Relaxed structures from a DFT study of gaseous AlH2(SiH3); name: dihydrido(silyl)aluminium

They can include metastable forms and fragments. An ion may have rearranged or come apart. Learned potentials proposed many of the starting structures.

The neutral form of AlH2(SiH3) (1 Al, 5 H and 1 Si atoms, singlet), relaxed in ωB97X-D3(BJ):
7
pbc="F F F"
Al -1.36 0.123 -0.305
H -2.311 -1.127 -0.09
H -1.984 1.472 -0.857
Si 1.018 -0.069 0.22
H 1.21 -0.419 1.655
H 1.644 -1.158 -0.58
H 1.782 1.179 -0.043

The cation of AlH2(SiH3) (1 Al, 5 H and 1 Si atoms, charge +1, doublet), relaxed in ωB97X-D3(BJ):
7
pbc="F F F"
Al -1.551 -0.228 -0.196
H -1.743 -1.776 -0.229
H -2.164 1.206 -0.209
Si 1.195 0.173 0.113
H 1.086 0.201 1.587
H 1.775 -1.037 -0.496
H 1.402 1.461 -0.57

The anion of AlH2(SiH3) (1 Al, 5 H and 1 Si atoms, charge -1, doublet), relaxed in ωB97X-D3(BJ):
7
pbc="F F F"
Al 0.112 1.405 0.621
H -0.73 1.402 2.015
H 1.693 1.729 0.843
Si -0.196 -0.718 -0.605
H 0.289 -2.011 0.011
H -1.63 -1.05 -0.926
H 0.462 -0.758 -1.959
